Relaxed structures from a DFT study of N at the Σ11 (113)[1-10] symmetric tilt grain boundary in fcc Cu

They can include metastable forms and reference structures, such as a clean host or a free molecule. Learned potentials proposed many of the starting structures, and made any amorphous part.

A bicrystal and its third vector (Cu176N), relaxed in r2SCAN:
177
Lattice="5.0567 -8.3857 -0.0001 5.0567 8.3857 0 -0.0003 0.0001 24.0513" pbc="T T T"
Cu 5.697 -6.261 0
Cu 1.903 -2.071 0
Cu 4.432 -2.069 0
Cu 6.96 -2.073 0
Cu 3.166 2.124 0
Cu 5.693 2.118 0
Cu 8.226 2.118 0
Cu 4.431 6.316 0
Cu 3.169 -3.989 1.196
Cu 5.696 -3.988 1.196
Cu 1.903 0.204 1.197
Cu 4.428 0.204 1.195
Cu 6.959 0.201 1.195
Cu 9.49 0.204 1.195
Cu 3.166 4.397 1.196
Cu 5.693 4.397 1.196
Cu 4.433 -5.907 2.204
Cu 3.167 -1.714 2.205
Cu 5.694 -1.712 2.203
Cu 8.225 -1.712 2.203
Cu 1.903 2.481 2.206
Cu 4.429 2.479 2.204
Cu 6.959 2.478 2.2
Cu 5.696 6.671 2.205
Cu 4.434 -3.617 3.329
Cu 6.96 -3.614 3.328
Cu 0.639 0.576 3.328
Cu 3.167 0.576 3.328
Cu 5.693 0.575 3.327
Cu 8.226 0.575 3.328
Cu 4.429 4.768 3.33
Cu 6.96 4.767 3.326
Cu 5.697 -5.528 4.377
Cu 1.903 -1.335 4.372
Cu 4.432 -1.336 4.373
Cu 6.96 -1.335 4.374
Cu 3.166 2.857 4.377
Cu 5.694 2.857 4.37
Cu 8.225 2.857 4.37
Cu 4.431 7.05 4.373
Cu 3.168 -3.236 5.469
Cu 5.698 -3.236 5.477
Cu 1.903 0.956 5.474
Cu 4.43 0.957 5.474
Cu 6.96 0.956 5.467
Cu 9.49 0.957 5.474
Cu 3.165 5.15 5.477
Cu 5.694 5.15 5.469
Cu 4.432 -5.146 6.53
Cu 6.96 -5.143 6.535
Cu 0.639 -0.953 6.528
Cu 3.168 -0.954 6.528
Cu 5.695 -0.952 6.53
Cu 8.225 -0.952 6.53
Cu 4.431 3.24 6.53
Cu 6.96 3.239 6.524
Cu 5.694 -7.048 7.631
Cu 1.903 -2.858 7.622
Cu 4.433 -2.856 7.628
Cu 6.96 -2.847 7.638
Cu 3.169 1.338 7.631
Cu 5.698 1.337 7.624
Cu 8.222 1.337 7.625
Cu 4.43 5.53 7.628
Cu 3.165 -4.768 8.673
Cu 5.692 -4.759 8.685
Cu 1.903 -0.583 8.67
Cu 4.436 -0.575 8.68
Cu 6.96 -0.57 8.676
Cu 9.485 -0.575 8.68
Cu 3.171 3.626 8.685
Cu 5.699 3.618 8.673
Cu 4.416 -6.665 9.794
Cu 3.17 -2.494 9.8
Cu 5.693 -2.47 9.81
Cu 8.228 -2.47 9.81
Cu 1.904 1.738 9.765
Cu 4.448 1.72 9.793
Cu 6.96 1.711 9.806
Cu 5.694 5.891 9.8
Cu 4.425 -4.396 10.824
Cu 6.96 -4.363 10.82
Cu 0.603 -0.237 10.787
Cu 3.203 -0.237 10.787
Cu 5.705 -0.204 10.823
Cu 8.215 -0.204 10.823
Cu 4.439 3.989 10.824
Cu 6.961 3.973 10.815
Cu 5.659 -6.232 12.026
Cu 1.904 -2.23 12.026
Cu 4.444 -2.139 12.026
Cu 6.961 -2.108 12.026
N 1.904 0.645 12.026
Cu 5.705 2.073 12.026
Cu 8.216 2.073 12.026
Cu 3.205 2.153 12.026
Cu 4.421 6.247 12.026
Cu 4.425 -4.396 13.228
Cu 6.961 -4.363 13.231
Cu 5.705 -0.204 13.228
Cu 8.216 -0.203 13.228
Cu 4.44 3.989 13.228
Cu 6.961 3.973 13.236
Cu 0.604 -0.237 13.265
Cu 3.203 -0.237 13.265
Cu 5.693 -2.47 14.242
Cu 8.228 -2.47 14.242
Cu 6.96 1.71 14.245
Cu 4.416 -6.665 14.258
Cu 3.17 -2.494 14.252
Cu 1.904 1.738 14.287
Cu 4.448 1.72 14.258
Cu 5.694 5.891 14.252
Cu 3.165 -4.768 15.379
Cu 5.693 -4.759 15.366
Cu 1.904 -0.583 15.382
Cu 4.436 -0.575 15.372
Cu 6.96 -0.57 15.375
Cu 9.485 -0.575 15.372
Cu 3.172 3.626 15.366
Cu 5.699 3.618 15.379
Cu 5.694 -7.048 16.421
Cu 1.904 -2.858 16.43
Cu 4.434 -2.856 16.424
Cu 6.96 -2.847 16.413
Cu 3.17 1.338 16.421
Cu 5.698 1.337 16.427
Cu 8.222 1.337 16.427
Cu 4.43 5.53 16.424
Cu 4.432 -5.146 17.521
Cu 6.96 -5.143 17.516
Cu 0.639 -0.954 17.523
Cu 3.168 -0.954 17.523
Cu 5.695 -0.952 17.522
Cu 8.225 -0.952 17.522
Cu 4.432 3.24 17.521
Cu 6.96 3.239 17.528
Cu 3.169 -3.236 18.582
Cu 5.698 -3.236 18.575
Cu 1.903 0.956 18.577
Cu 4.43 0.957 18.578
Cu 6.96 0.956 18.584
Cu 9.49 0.957 18.578
Cu 3.165 5.149 18.575
Cu 5.695 5.15 18.582
Cu 5.697 -5.528 19.675
Cu 1.903 -1.336 19.68
Cu 4.432 -1.336 19.679
Cu 6.96 -1.336 19.677
Cu 3.166 2.857 19.675
Cu 5.695 2.857 19.681
Cu 8.225 2.857 19.681
Cu 4.431 7.05 19.678
Cu 4.434 -3.618 20.722
Cu 6.96 -3.615 20.724
Cu 0.639 0.576 20.724
Cu 3.167 0.576 20.723
Cu 5.693 0.575 20.724
Cu 8.226 0.575 20.724
Cu 4.429 4.768 20.722
Cu 6.96 4.766 20.726
Cu 4.433 -5.907 21.847
Cu 3.167 -1.714 21.847
Cu 5.694 -1.712 21.848
Cu 8.225 -1.712 21.849
Cu 1.903 2.48 21.846
Cu 4.429 2.479 21.847
Cu 5.696 6.671 21.847
Cu 6.96 2.478 21.852
Cu 3.169 -3.989 22.856
Cu 5.696 -3.988 22.856
Cu 1.903 0.204 22.855
Cu 4.429 0.204 22.857
Cu 6.96 0.201 22.856
Cu 9.491 0.204 22.857
Cu 3.166 4.397 22.856
Cu 5.693 4.397 22.856

A bicrystal and its third vector (Cu66N), relaxed in r2SCAN:
67
Lattice="3.7926 -4.1928 0.0001 3.7926 4.1928 0 0.0002 -0.0002 24.1774" pbc="T T T"
Cu 1.898 -2.065 0
Cu 4.428 -2.065 0.001
Cu 3.16 2.128 0
Cu 1.899 0.21 1.197
Cu 4.429 0.21 1.197
Cu 6.954 0.21 1.197
Cu 3.162 -1.709 2.209
Cu 5.691 -1.708 2.211
Cu 4.428 2.484 2.209
Cu 0.635 0.578 3.335
Cu 3.163 0.578 3.335
Cu 5.692 0.578 3.342
Cu 1.899 -1.333 4.385
Cu 4.428 -1.334 4.388
Cu 3.163 2.859 4.388
Cu 3.166 -3.236 5.489
Cu 1.9 0.959 5.485
Cu 4.426 0.957 5.489
Cu 3.163 -0.952 6.548
Cu 4.43 3.24 6.548
Cu 5.693 -0.952 6.556
Cu 5.693 1.339 7.645
Cu 4.428 -2.856 7.65
Cu 3.166 1.337 7.65
Cu 1.901 -0.567 8.698
Cu 4.427 -0.576 8.713
Cu 6.961 -0.575 8.713
Cu 3.156 -2.479 9.825
Cu 1.902 1.728 9.803
Cu 4.44 1.713 9.824
Cu 0.607 -0.234 10.839
Cu 3.198 -0.233 10.838
Cu 5.695 -0.199 10.865
Cu 4.396 -2.067 12.089
N 1.902 0.639 12.093
Cu 5.695 1.994 12.089
Cu 3.201 2.126 12.088
Cu 0.603 -0.234 13.34
Cu 3.198 -0.234 13.341
Cu 5.694 -0.2 13.314
Cu 3.154 -2.48 14.354
Cu 1.9 1.727 14.375
Cu 4.438 1.713 14.354
Cu 1.899 -0.568 15.481
Cu 4.425 -0.576 15.466
Cu 6.958 -0.576 15.466
Cu 4.425 -2.857 16.528
Cu 3.164 1.336 16.528
Cu 5.691 1.338 16.534
Cu 3.161 -0.953 17.631
Cu 5.69 -0.953 17.623
Cu 4.427 3.24 17.631
Cu 3.164 -3.236 18.69
Cu 1.898 0.958 18.694
Cu 4.424 0.957 18.69
Cu 1.898 -1.333 19.794
Cu 4.426 -1.334 19.791
Cu 3.161 2.859 19.791
Cu 0.634 0.577 20.844
Cu 3.161 0.577 20.844
Cu 5.69 0.578 20.837
Cu 3.161 -1.71 21.97
Cu 5.69 -1.709 21.968
Cu 4.426 2.483 21.97
Cu 1.897 0.209 22.981
Cu 4.427 0.209 22.981
Cu 6.952 0.209 22.981

A bicrystal and its third vector (Cu44N), relaxed in r2SCAN:
45
Lattice="5.0567 0 -0.0001 -1.2642 4.1928 0.0007 -0.0003 0.0041 24.2063" pbc="T T T"
Cu 0.634 2.115 0.001
Cu 3.167 2.116 0
Cu 1.9 0.198 1.196
Cu 4.429 0.197 1.196
Cu -0.628 2.474 2.208
Cu 1.901 2.474 2.203
Cu 0.635 0.572 3.329
Cu 3.165 0.573 3.329
Cu 0.636 2.858 4.376
Cu 3.163 2.858 4.376
Cu 1.898 0.96 5.471
Cu 4.428 0.961 5.476
Cu -0.631 3.248 6.535
Cu 1.901 3.246 6.533
Cu 0.634 1.344 7.631
Cu 3.164 1.345 7.623
Cu 0.636 3.63 8.681
Cu 3.162 3.628 8.701
Cu 1.894 1.729 9.776
Cu 4.426 1.726 9.801
Cu -0.65 3.956 10.837
Cu 1.925 3.973 10.826
N 1.916 0.642 12.096
Cu 0.581 2.067 12.106
Cu 3.192 2.126 12.106
Cu -0.65 3.962 13.367
Cu 1.923 3.98 13.381
Cu 1.893 1.737 14.435
Cu 4.426 1.732 14.406
Cu 0.634 3.638 15.526
Cu 3.162 3.636 15.505
Cu 0.632 1.352 16.577
Cu 3.163 1.353 16.584
Cu -0.632 3.255 17.672
Cu 1.9 3.253 17.674
Cu 1.897 0.967 18.736
Cu 4.427 0.968 18.732
Cu 0.634 2.866 19.831
Cu 3.162 2.866 19.832
Cu 0.635 0.58 20.878
Cu 3.164 0.581 20.878
Cu -0.629 2.482 22
Cu 1.9 2.482 22.004
Cu 1.9 0.207 23.011
Cu 4.428 0.206 23.012
